Relaxed crystal structures

MgV3N4 (R-3m), relaxed in r2SCAN:
{"group": "R-3m", "cell": {"a": 2.938, "c": 29.09}, "sites": [["Mg", "3a", 0, 0, 0], ["V", "3b", 0, 0, 0.5], ["V", "6c", 0, 0, 0.2484], ["N", "6c", 0, 0, 0.1261], ["N", "6c", 0, 0, 0.3796]]}

LiTi3N4 (R-3m), relaxed in r2SCAN:
{"group": "R-3m", "cell": {"a": 2.988, "c": 29.729}, "sites": [["Li", "3a", 0, 0, 0], ["Ti", "3b", 0, 0, 0.5], ["Ti", "6c", 0, 0, 0.2529], ["N", "6c", 0, 0, 0.1258], ["N", "6c", 0, 0, 0.3815]]}

NaTi3N4 (Cmmm), relaxed in r2SCAN:
{"group": "Cmmm", "cell": {"a": 8.497, "b": 6.145, "c": 3.011}, "sites": [["Na", "2a", 0, 0, 0], ["Ti", "2b", 0.5, 0, 0], ["Ti", "4f", 0.25, 0.25, 0.5], ["N", "4g", 0.2587, 0, 0], ["N", "4j", 0, 0.275, 0.5]]}

LiV3N4 (Cmmm), relaxed in r2SCAN:
{"group": "Cmmm", "cell": {"a": 8.082, "b": 5.817, "c": 2.88}, "sites": [["Li", "2a", 0, 0, 0], ["V", "2b", 0.5, 0, 0], ["V", "4f", 0.25, 0.25, 0.5], ["N", "4g", 0.2513, 0, 0], ["N", "4j", 0, 0.2623, 0.5]]}

LiV3N4 (Cmmm), no spin, relaxed in r2SCAN:
{"group": "Cmmm", "cell": {"a": 8.025, "b": 5.805, "c": 2.869}, "sites": [["Li", "2a", 0, 0, 0], ["V", "2b", 0.5, 0, 0], ["V", "4f", 0.25, 0.25, 0.5], ["N", "4g", 0.2502, 0, 0], ["N", "4j", 0, 0.2599, 0.5]]}

NaTi3N4 (C2/m), relaxed in r2SCAN:
{"group": "C2/m", "cell": {"a": 10.11, "b": 3.012, "c": 5.289, "beta": 101.14}, "sites": [["Na", "2a", 0, 0, 0], ["Ti", "2d", 0, 0.5, 0.5], ["Ti", "4i", 0.253, 0, 0.7547], ["N", "4i", 0.1273, 0, 0.3937], ["N", "4i", 0.641, 0, 0.8553]]}

NaTi3N4 (Pmmm), relaxed in r2SCAN:
{"group": "Pmmm", "cell": {"a": 2.996, "b": 4.24, "c": 6.173}, "sites": [["Na", "1a", 0, 0, 0], ["Ti", "2t", 0.5, 0.5, 0.2394], ["Ti", "1c", 0, 0, 0.5], ["N", "1e", 0, 0.5, 0], ["N", "2s", 0.5, 0, 0.278], ["N", "1g", 0, 0.5, 0.5]]}

CaTi3N4 (C2/m), relaxed in r2SCAN:
{"group": "C2/m", "cell": {"a": 10.278, "b": 3.054, "c": 5.418, "beta": 100.53}, "sites": [["Ca", "2a", 0, 0, 0], ["Ti", "2d", 0, 0.5, 0.5], ["Ti", "4i", 0.2477, 0, 0.7406], ["N", "4i", 0.1296, 0, 0.395], ["N", "4i", 0.6388, 0, 0.8519]]}
